Relaxed structures: P63mc CdBr2(0001) [4H polytype] on P-3c1 Mg4Ta2O9(0001)

7 cells of CdBr2(0001) on 4 of Mg4Ta2O9(0001), with [1-540] along [11-20]; the film is strained by −2.7% and −2.7% in the plane and +3.0% along its normal. The learned potential PET-MAD placed the film on the substrate, for up to three pairs of terminations. DFT then relaxed up to 6 Å on each side of the interface, with the rest of the substrate held and the rest of the film rigid, and the same atoms of each slab alone.

The interface (56 Br, 28 Cd, 48 Mg, 108 O and 24 Ta atoms), relaxed in r2SCAN+rVV10:
264
Lattice="10.2706 0 0 -5.1353 8.8946 0 0 0 60.48" pbc="T T F"
Mg 0 2.961 7.894
Mg 5.135 2.961 7.894
Mg -2.568 7.409 7.894
Mg 2.567 7.409 7.894
O 1.677 0.121 8.281
O 6.813 0.121 8.281
O 4.188 1.387 8.278
O 9.323 1.387 8.278
O 1.836 2.927 8.281
O 6.971 2.927 8.281
O -0.89 4.568 8.281
O 4.245 4.568 8.281
O 1.62 5.834 8.278
O 6.755 5.834 8.278
O -0.732 7.374 8.281
O 4.404 7.374 8.281
Ta 2.567 4.443 9.111
Ta 7.702 4.443 9.111
Ta -0.001 8.89 9.111
Ta 5.135 8.89 9.111
Mg 2.567 1.479 9.643
Mg 7.702 1.479 9.643
Mg -0.001 5.926 9.643
Mg 5.135 5.926 9.643
O 0.747 1.298 10.597
O 5.882 1.298 10.597
O 3.316 3.148 10.599
O 8.452 3.148 10.599
O 1.068 4.444 10.597
O 6.203 4.444 10.597
O -1.821 5.745 10.597
O 3.314 5.745 10.597
O 0.749 7.596 10.599
O 5.884 7.596 10.599
O -1.5 8.892 10.597
O 3.635 8.892 10.597
Mg -0.001 2.964 11.466
Mg 5.134 2.964 11.466
Mg -2.569 7.412 11.466
Mg 2.567 7.412 11.466
Ta 0 0 12.092
Ta 5.136 0 12.092
Ta -2.567 4.447 12.092
Ta 2.568 4.447 12.092
O -0.748 1.55 12.912
O 4.387 1.55 12.912
O 1.6 3.025 12.912
O 6.735 3.025 12.912
O -0.851 4.32 12.912
O 4.284 4.32 12.912
O -3.316 5.997 12.912
O 1.819 5.997 12.912
O -0.968 7.472 12.912
O 4.167 7.472 12.912
O -3.419 8.768 12.912
O 1.716 8.768 12.912
Mg 2.568 1.482 13.865
Mg 7.703 1.482 13.865
Mg 0 5.93 13.865
Mg 5.135 5.93 13.865
Mg 0 2.965 14.316
Mg 5.135 2.965 14.316
Mg -2.568 7.412 14.316
Mg 2.568 7.412 14.316
O 3.419 0.127 15.269
O 8.554 0.127 15.269
O 0.968 1.423 15.269
O 6.103 1.423 15.269
O 3.316 2.897 15.269
O 8.451 2.897 15.269
O 0.851 4.574 15.269
O 5.987 4.574 15.269
O -1.6 5.87 15.269
O 3.536 5.87 15.269
O 0.748 7.345 15.269
O 5.883 7.345 15.269
Ta 0 0 16.079
Ta 5.135 0 16.079
Ta -2.568 4.447 16.079
Ta 2.568 4.447 16.079
Mg 2.568 1.482 16.747
Mg 7.703 1.482 16.747
Mg 0 5.93 16.747
Mg 5.135 5.93 16.747
O 1.486 0 17.58
O 6.621 0 17.58
O -0.743 1.287 17.58
O 4.392 1.287 17.58
O 1.825 3.161 17.58
O 6.96 3.161 17.58
O -1.082 4.447 17.58
O 4.053 4.447 17.58
O -3.31 5.734 17.58
O 1.825 5.734 17.58
O -0.743 7.608 17.58
O 4.392 7.608 17.58
Mg 0 2.965 18.413
Mg 5.135 2.965 18.413
Mg -2.568 7.412 18.413
Mg 2.568 7.412 18.413
Ta 0 0 19.082
Ta 5.135 0 19.082
Ta -2.568 4.447 19.082
Ta 2.568 4.447 19.082
O 0.748 1.55 19.891
O 5.883 1.55 19.891
O -1.6 3.025 19.891
O 3.536 3.025 19.891
O 0.851 4.32 19.891
O 5.987 4.32 19.891
O -1.82 5.997 19.891
O 3.316 5.997 19.891
O -4.167 7.472 19.891
O 0.968 7.472 19.891
O -1.716 8.768 19.891
O 3.419 8.768 19.891
Mg 2.568 1.482 20.845
Mg 7.703 1.482 20.845
Mg 0 5.93 20.845
Mg 5.135 5.93 20.845
Mg 0 2.965 21.296
Mg 5.135 2.965 21.296
Mg -2.568 7.412 21.296
Mg 2.568 7.412 21.296
O 1.716 0.127 22.249
O 6.851 0.127 22.249
O 4.167 1.423 22.249
O 9.303 1.423 22.249
O 1.819 2.897 22.249
O 6.955 2.897 22.249
O -0.851 4.574 22.249
O 4.284 4.574 22.249
O 1.6 5.87 22.249
O 6.735 5.87 22.249
O -0.748 7.345 22.249
O 4.387 7.345 22.249
Ta 0.019 0.004 23.079
Ta 2.568 4.447 23.067
Ta 7.691 4.462 23.079
Ta -0.006 8.877 23.079
Mg 7.703 1.482 23.552
Mg 2.575 1.5 23.709
Mg 0.011 5.915 23.71
Mg 5.117 5.928 23.709
O 3.654 0.017 24.55
O -1.812 5.722 24.55
O 8.71 0.078 24.636
O 0.753 1.289 24.555
O 5.982 1.313 24.636
O 8.416 3.058 24.635
O 3.331 3.159 24.566
O 1.07 4.431 24.566
O 6.21 4.455 24.554
O 3.302 5.753 24.566
O 0.74 7.598 24.554
O 5.861 7.603 24.55
Mg -2.568 7.412 25.525
Mg 0.018 2.965 25.563
Mg 5.127 2.981 25.563
Mg 2.558 7.397 25.563
Ta 2.568 4.448 26.058
Ta -2.569 4.47 26.082
Ta -5.115 8.885 26.082
Ta -0.019 8.882 26.082
Mg 7.703 1.483 26.241
O -0.735 1.501 26.863
O 4.366 1.507 26.884
O 1.629 3.059 26.901
O 6.771 3.061 26.863
O 4.24 4.33 26.901
O -0.878 4.362 26.882
O -3.322 5.987 26.863
O 1.834 5.955 26.9
O -0.956 7.472 26.863
O 4.215 7.476 26.884
O -3.425 8.778 26.864
O 1.667 8.781 26.863
Mg 2.552 1.49 27.376
Mg 0.014 5.941 27.377
Mg 5.137 5.914 27.377
Br 5.495 1.935 29.949
Br 3.307 8.272 29.949
Br 1.864 0.695 30.006
Br -1.085 3.207 29.951
Br 2.573 4.471 30.008
Br 6.196 5.747 30.006
Br -0.345 6.972 30.004
Cd 7.707 1.506 31.508
Cd 4.078 0.299 31.614
Cd 1.072 2.817 31.618
Cd 4.757 3.999 31.617
Cd -1.794 5.255 31.615
Cd 1.889 6.599 31.615
Cd 5.432 7.862 31.614
Br -2.564 7.437 33.132
Br -0.378 1.091 33.207
Br 6.976 3.607 33.207
Br 1.118 8.716 33.206
Br 3.277 2.356 33.258
Br 0.388 4.92 33.258
Br 4.052 6.139 33.258
Br 1.838 0.663 36.413
Br 5.506 1.934 36.413
Br -1.097 3.205 36.413
Br 2.572 4.475 36.413
Br 6.24 5.746 36.413
Br -0.363 7.017 36.413
Br 3.305 8.287 36.413
Cd -0.363 1.088 38.034
Cd 3.305 2.358 38.034
Cd 6.973 3.629 38.034
Cd 0.37 4.9 38.034
Cd 4.038 6.17 38.034
Cd -2.564 7.441 38.034
Cd 1.104 8.711 38.034
Br 4.038 0.241 39.66
Br 7.706 1.512 39.66
Br 1.104 2.783 39.66
Br 4.772 4.053 39.66
Br -1.831 5.324 39.66
Br 1.837 6.595 39.66
Br 5.505 7.865 39.66
Br 1.837 0.662 42.904
Br 5.505 1.933 42.904
Br -1.098 3.204 42.904
Br 2.57 4.474 42.904
Br 6.238 5.745 42.904
Br -0.364 7.016 42.904
Br 3.304 8.286 42.904
Cd 4.037 0.237 44.527
Cd 7.705 1.508 44.527
Cd 1.102 2.779 44.527
Cd 4.771 4.049 44.527
Cd -1.832 5.32 44.527
Cd 1.836 6.59 44.527
Cd 5.504 7.861 44.527
Br -0.365 1.085 46.154
Br 3.303 2.356 46.154
Br 6.971 3.626 46.154
Br 0.368 4.897 46.154
Br 4.036 6.168 46.154
Br -2.566 7.438 46.154
Br 1.102 8.709 46.154
Br 1.843 0.66 49.359
Br 5.511 1.931 49.359
Br -1.092 3.201 49.359
Br 2.576 4.472 49.359
Br 6.244 5.742 49.359
Br -0.358 7.013 49.359
Br 3.31 8.284 49.359
Cd -0.358 1.085 50.974
Cd 3.31 2.356 50.974
Cd 6.978 3.626 50.974
Cd 0.376 4.897 50.974
Cd 4.044 6.168 50.974
Cd -2.558 7.438 50.974
Cd 1.11 8.709 50.974
Br 4.043 0.238 52.593
Br 7.711 1.509 52.593
Br 1.108 2.78 52.593
Br 4.776 4.05 52.593
Br -1.826 5.321 52.593
Br 1.842 6.591 52.593
Br 5.51 7.862 52.593

The strained slab of P63mc CdBr2(0001) [4H polytype] alone (56 Br and 28 Cd atoms), relaxed in r2SCAN+rVV10:
84
Lattice="10.2706 0 0 -5.1353 8.8946 0 0 0 35.84" pbc="T T F"
Br 1.842 0.668 6.631
Br 5.509 1.939 6.631
Br -1.093 3.209 6.632
Br 2.576 4.48 6.63
Br 6.244 5.751 6.631
Br -0.358 7.021 6.632
Br 3.311 8.292 6.632
Cd 1.11 2.786 8.25
Cd 4.044 0.245 8.251
Cd 7.712 1.514 8.253
Cd 4.778 4.056 8.251
Cd -1.825 5.327 8.251
Cd 1.845 6.598 8.251
Cd 5.513 7.868 8.251
Br -0.357 1.089 9.861
Br 3.31 2.36 9.863
Br 6.978 3.631 9.863
Br 0.376 4.902 9.862
Br 4.045 6.173 9.862
Br -2.558 7.442 9.863
Br 1.108 8.711 9.863
Br 1.841 0.661 13.03
Br 5.51 1.932 13.03
Br -1.093 3.202 13.03
Br 2.575 4.473 13.03
Br 6.243 5.744 13.03
Br -0.359 7.014 13.03
Br 3.309 8.285 13.03
Cd -0.36 1.085 14.651
Cd 3.308 2.356 14.651
Cd 6.976 3.627 14.651
Cd 0.374 4.897 14.651
Cd 4.042 6.168 14.651
Cd -2.561 7.439 14.651
Cd 1.108 8.709 14.651
Br 4.042 0.239 16.277
Br 7.71 1.51 16.277
Br 1.107 2.78 16.277
Br 4.775 4.051 16.277
Br -1.827 5.322 16.277
Br 1.841 6.592 16.277
Br 5.509 7.863 16.277
Br 1.84 0.66 19.521
Br 5.508 1.931 19.521
Br -1.094 3.201 19.521
Br 2.574 4.472 19.521
Br 6.242 5.743 19.521
Br -0.361 7.013 19.521
Br 3.307 8.284 19.521
Cd 4.04 0.235 21.144
Cd 7.708 1.506 21.144
Cd 1.106 2.776 21.144
Cd 4.774 4.047 21.144
Cd -1.829 5.317 21.144
Cd 1.839 6.588 21.144
Cd 5.508 7.859 21.144
Br -0.362 1.083 22.771
Br 3.306 2.353 22.771
Br 6.974 3.624 22.771
Br 0.372 4.895 22.771
Br 4.04 6.165 22.771
Br -2.562 7.436 22.771
Br 1.105 8.707 22.771
Br 1.846 0.658 25.976
Br 5.514 1.928 25.976
Br -1.088 3.199 25.976
Br 2.58 4.47 25.976
Br 6.248 5.74 25.976
Br -0.355 7.011 25.976
Br 3.313 8.281 25.976
Cd -0.354 1.083 27.591
Cd 3.314 2.353 27.591
Cd 6.982 3.624 27.591
Cd 0.38 4.895 27.591
Cd 4.048 6.165 27.591
Cd -2.555 7.436 27.591
Cd 1.113 8.707 27.591
Br 4.046 0.236 29.21
Br 7.714 1.507 29.21
Br 1.112 2.777 29.21
Br 4.78 4.048 29.21
Br -1.823 5.319 29.21
Br 1.845 6.589 29.21
Br 5.513 7.86 29.21
